Relaxed structures: P21/c LaTaO4(100) on Pnma SrHfO3(001)

1 cell of LaTaO4(100) on 1 of SrHfO3(001), with [010] along [100]; the film is strained by +4.5% and +3.9% in the plane and −3.1% along its normal. The learned potential PET-MAD placed the film on the substrate, for up to three pairs of terminations. DFT then relaxed up to 6 Å on each side of the interface, with the rest of the substrate held and the rest of the film rigid, and the same atoms of each slab alone.

The interface (14 Hf, 12 La, 90 O, 14 Sr and 12 Ta atoms), relaxed in r2SCAN+rVV10:
142
Lattice="5.779 0 0 0 8.1463 0 0 0 53.76" pbc="T T F"
O 1.903 0.051 6.581
O 1.902 4.026 6.581
O 5.577 6.112 7.112
Sr 3.018 6.114 7.287
Sr 3.037 2.041 7.443
O 5.605 2.039 7.53
Hf 0.235 4.12 7.543
Hf 0.235 8.103 7.542
O 4.115 4.258 8.698
O 4.116 7.964 8.699
O 1.126 4.311 9.27
O 1.126 7.907 9.269
O 2.74 2.038 9.971
Hf 2.921 0.008 10.344
Hf 2.921 4.067 10.344
Sr 0.147 2.038 10.403
Sr 5.608 6.111 10.39
O 2.985 6.111 10.733
O 4.516 0.291 11.633
O 4.516 3.782 11.633
O 1.627 0.291 11.996
O 1.627 3.782 11.996
O 0.079 6.11 12.862
Sr 3.031 2.037 13.225
Hf 0 0 13.255
Hf 0 4.073 13.255
Sr 2.748 6.11 13.285
O 5.7 2.037 13.648
O 4.152 4.364 14.513
O 4.152 7.855 14.513
O 1.263 4.364 14.877
O 1.263 7.855 14.877
O 2.81 2.037 15.743
Hf 2.889 0 16.136
Hf 2.889 4.073 16.136
Sr 5.638 6.11 16.106
Sr 0.141 2.037 16.166
O 2.969 6.11 16.528
O 4.516 0.291 17.394
O 4.516 3.782 17.394
O 1.627 0.291 17.758
O 1.627 3.782 17.758
O 0.079 6.11 18.624
Hf 0 0 19.016
Sr 3.031 2.037 18.986
Hf 0 4.073 19.016
Sr 2.748 6.11 19.046
O 5.7 2.037 19.409
O 4.152 4.364 20.275
O 4.152 7.855 20.275
O 1.275 4.361 20.642
O 1.275 7.868 20.651
O 2.781 2.027 21.603
Sr 0.163 1.906 21.907
Hf 2.876 4.092 21.881
Sr 5.641 6.14 21.867
Hf 2.9 8.115 21.948
O 3.048 6.095 22.262
O 4.666 3.778 22.961
O 4.635 0.159 23.084
O 1.693 0.108 23.612
O 1.787 3.99 23.64
O 0.111 6.074 24.415
Hf 5.693 4.013 24.57
Sr 2.869 2.09 24.799
Sr 2.759 6.169 24.845
Hf 5.682 8.11 24.827
O 0.208 2.015 24.862
O 3.877 0.085 25.716
O 4.128 4.261 25.776
O 0.314 7.272 26.921
O 2.482 2.412 27.183
O 2.791 6.317 27.506
O 5.381 2.203 27.698
La 3.975 0.317 27.955
La 4.08 4.319 28.018
O 0.824 4.565 28.362
Ta 1.154 6.474 28.461
Ta 1.227 2.289 28.592
O 1.542 0.419 28.893
O 5.055 6.67 29.436
O 3.056 2.77 29.623
O 2.247 6.271 30.187
O 0.267 2.459 30.343
O 3.819 0.493 31.048
Ta 3.993 6.717 31.129
Ta 4.215 2.695 31.173
O 4.453 4.606 31.158
La 1.282 0.619 32.376
O 2.723 2.738 32.367
La 1.138 4.69 32.373
O 5.476 6.813 32.367
O 5.429 2.438 32.729
O 2.769 6.508 32.727
O 2.541 0.727 34.337
O 5.659 4.804 34.335
O 5.614 0.429 34.699
La 4.169 2.548 34.694
O 2.584 4.499 34.697
La 4.027 6.621 34.69
Ta 1.321 0.488 35.916
O 0.739 2.711 35.938
Ta 1.098 4.562 35.914
O 1.679 6.783 35.935
O 3.091 1.157 36.777
O 5.105 5.228 36.775
O 0.203 0.439 37.526
O 2.215 4.517 37.524
Ta 4.211 1.105 38.391
O 4.567 2.954 38.376
Ta 3.989 5.181 38.39
O 3.632 7.03 38.375
O 2.723 1.161 39.604
La 1.138 3.114 39.61
O 5.476 5.237 39.603
La 1.282 7.189 39.613
O 5.429 0.862 39.966
O 2.769 4.932 39.963
O 5.659 3.228 41.572
O 2.541 7.297 41.573
La 4.169 0.971 41.93
O 2.584 2.923 41.933
La 4.027 5.045 41.927
O 5.614 6.999 41.936
O 0.781 1.117 43.219
Ta 1.084 2.999 43.155
O 1.638 5.189 43.215
Ta 1.336 7.071 43.155
O 5.156 3.529 44.087
O 3.04 7.604 44.088
O 2.26 2.929 44.715
O 0.16 6.994 44.718
O 4.506 1.248 45.75
Ta 4.051 3.432 45.842
O 3.695 5.323 45.752
Ta 4.154 7.503 45.843
La 1.219 1.451 46.347
La 1.209 5.526 46.355
O 5.692 3.513 46.786
O 2.512 7.586 46.789
O 2.783 3.045 47.173
O 5.417 7.12 47.178

The strained slab of P21/c LaTaO4(100) alone (12 La, 48 O and 12 Ta atoms), relaxed in r2SCAN+rVV10:
72
Lattice="5.779 0 0 0 8.1463 0 0 0 33.6" pbc="T T F"
O 2.539 2.622 6.78
O 5.657 6.696 6.778
O 5.404 2.143 7.17
O 2.791 6.215 7.167
La 4.091 0.157 7.591
La 4.106 4.231 7.598
Ta 1.272 2.249 8.112
Ta 1.145 6.322 8.111
O 1.623 0.346 8.197
O 0.793 4.42 8.198
O 3.042 2.745 9.238
O 5.15 6.817 9.235
O 0.16 2.145 9.864
O 2.256 6.219 9.861
O 3.678 0.479 10.717
O 4.516 4.552 10.715
Ta 4.221 2.654 10.799
Ta 3.973 6.729 10.798
La 1.279 0.62 12.025
O 2.72 2.739 12.016
La 1.135 4.692 12.022
O 5.474 6.815 12.016
O 5.426 2.44 12.378
O 2.766 6.51 12.375
O 2.538 0.729 13.986
O 5.656 4.806 13.984
O 5.611 0.43 14.348
La 4.166 2.549 14.342
O 2.581 4.501 14.345
La 4.025 6.623 14.339
Ta 1.318 0.49 15.564
O 0.737 2.712 15.586
Ta 1.095 4.564 15.563
O 1.676 6.785 15.584
O 3.089 1.159 16.425
O 5.102 5.229 16.424
O 0.201 0.44 17.175
O 2.212 4.518 17.172
Ta 4.208 1.107 18.04
O 4.564 2.956 18.024
Ta 3.986 5.183 18.038
O 3.629 7.031 18.023
O 2.72 1.163 19.252
La 1.135 3.116 19.258
O 5.474 5.239 19.252
La 1.279 7.19 19.261
O 5.426 0.864 19.614
O 2.766 4.934 19.612
O 5.656 3.23 21.22
O 2.538 7.299 21.222
La 4.166 0.973 21.579
O 2.581 2.925 21.582
La 4.025 5.047 21.575
O 5.611 7 21.584
Ta 1.081 3 22.803
Ta 1.333 7.073 22.804
O 0.778 1.118 22.868
O 1.635 5.19 22.864
O 5.153 3.53 23.736
O 3.038 7.606 23.737
O 2.258 2.931 24.363
O 0.157 6.995 24.366
O 4.504 1.249 25.398
O 3.692 5.325 25.401
Ta 4.048 3.434 25.491
Ta 4.151 7.505 25.492
La 1.216 1.453 25.996
La 1.206 5.527 26.004
O 5.689 3.514 26.435
O 2.509 7.588 26.437
O 2.78 3.047 26.822
O 5.415 7.121 26.826

The interface (14 Hf, 12 La, 90 O, 14 Sr and 12 Ta atoms), relaxed in r2SCAN+rVV10:
142
Lattice="5.779 0 0 0 8.1463 0 0 0 53.76" pbc="T T F"
O 3.834 0.053 6.681
O 1.865 3.99 6.793
O 0.08 6.12 7.38
Sr 2.809 6.144 7.61
Sr 2.91 2.06 7.71
Hf 5.471 8.093 7.714
Hf 0.217 4.112 7.796
O 5.69 2.034 7.873
O 4.085 4.314 8.899
O 1.469 7.964 9.102
O 4.405 7.778 9.297
O 1.128 4.251 9.522
O 2.846 2.035 10.243
Hf 2.866 0.001 10.615
Sr 0.105 2.029 10.61
Hf 2.93 4.072 10.603
Sr 5.72 6.144 10.625
O 2.874 6.103 11.006
O 4.516 0.291 11.884
O 4.516 3.782 11.884
O 1.627 0.291 12.248
O 1.627 3.782 12.248
O 0.079 6.11 13.114
Hf 0 0 13.507
Sr 3.031 2.037 13.477
Hf 0 4.073 13.507
Sr 2.748 6.11 13.537
O 5.7 2.037 13.899
O 4.152 4.364 14.765
O 4.152 7.855 14.765
O 1.263 4.364 15.129
O 1.263 7.855 15.129
O 2.81 2.037 15.995
Hf 2.889 0 16.387
Sr 0.141 2.037 16.417
Hf 2.889 4.073 16.387
Sr 5.638 6.11 16.358
O 2.969 6.11 16.78
O 4.516 0.291 17.646
O 4.516 3.782 17.646
O 1.627 0.291 18.009
O 1.627 3.782 18.009
O 0.079 6.11 18.875
Sr 3.031 2.037 19.238
Hf 0 0 19.268
Hf 0 4.073 19.268
Sr 2.748 6.11 19.298
O 5.7 2.037 19.661
O 4.152 4.364 20.527
O 4.152 7.855 20.527
O 1.325 7.801 20.79
O 1.266 4.362 20.899
O 2.772 2.035 21.893
Hf 2.886 4.093 22.132
Hf 2.865 8.099 22.125
Sr 0.068 2.008 22.239
Sr 5.696 6.11 22.203
O 3.071 6.11 22.468
O 4.578 3.866 23.355
O 1.286 0.037 23.455
O 4.265 0.278 23.673
O 1.639 4.105 23.829
O 5.462 6.148 24.81
Sr 2.824 1.9 24.875
Sr 2.915 5.928 24.944
O 0.318 2.076 24.983
Hf 5.681 4.054 25.049
Hf 0.09 0.013 25.072
O 3.891 3.752 26.025
O 1.867 7.81 26.051
O 1.016 4.896 26.936
O 4.738 0.793 26.954
O 1.607 1.784 27.609
O 4.163 5.867 27.581
La 2.983 3.687 28.064
La 2.779 7.762 28.083
Ta 5.75 1.508 28.445
Ta 0.009 5.582 28.44
O 5.452 3.394 28.615
O 0.304 7.464 28.638
O 3.789 1.482 29.418
O 1.969 5.543 29.411
O 0.944 1.269 30.204
O 4.797 5.331 30.193
O 2.586 3.504 31.028
O 3.16 7.575 31.02
Ta 2.756 1.601 31.071
Ta 2.994 5.67 31.07
O 4.252 1.656 32.279
La 0.057 3.608 32.288
O 1.498 5.727 32.279
La 5.693 7.679 32.285
O 1.545 1.351 32.638
O 4.205 5.427 32.641
O 1.317 3.716 34.249
O 4.434 7.793 34.247
La 2.803 1.464 34.602
O 4.389 3.418 34.611
La 2.945 5.537 34.605
O 1.36 7.489 34.608
O 0.455 1.626 35.847
Ta 0.097 3.477 35.828
O 5.294 5.7 35.849
Ta 5.652 7.551 35.826
O 3.88 0.07 36.687
O 1.867 4.146 36.688
O 4.758 3.428 37.438
O 0.991 7.506 37.436
Ta 2.765 0.024 38.301
O 2.408 1.873 38.287
Ta 2.986 4.095 38.303
O 3.343 5.943 38.287
O 4.252 0.08 39.515
La 0.057 2.032 39.524
O 1.498 4.15 39.516
La 5.693 6.103 39.521
O 4.205 3.851 39.878
O 1.545 7.921 39.875
O 1.317 2.14 41.485
O 4.434 6.217 41.483
O 4.389 1.842 41.848
La 2.945 3.961 41.842
O 1.36 5.912 41.845
La 2.803 8.034 41.838
O 0.413 0.032 43.127
Ta 0.112 1.914 43.067
O 5.335 4.106 43.131
Ta 5.639 5.988 43.066
O 1.816 2.447 44
O 3.932 6.518 43.999
O 4.714 1.837 44.629
O 1.036 5.918 44.627
O 2.47 0.166 45.664
O 3.282 4.237 45.661
Ta 2.929 2.346 45.755
Ta 2.826 6.421 45.754
La 5.763 0.368 46.267
La 5.774 4.44 46.259
O 1.288 2.429 46.7
O 4.468 6.502 46.698
O 4.193 1.962 47.089
O 1.559 6.034 47.085
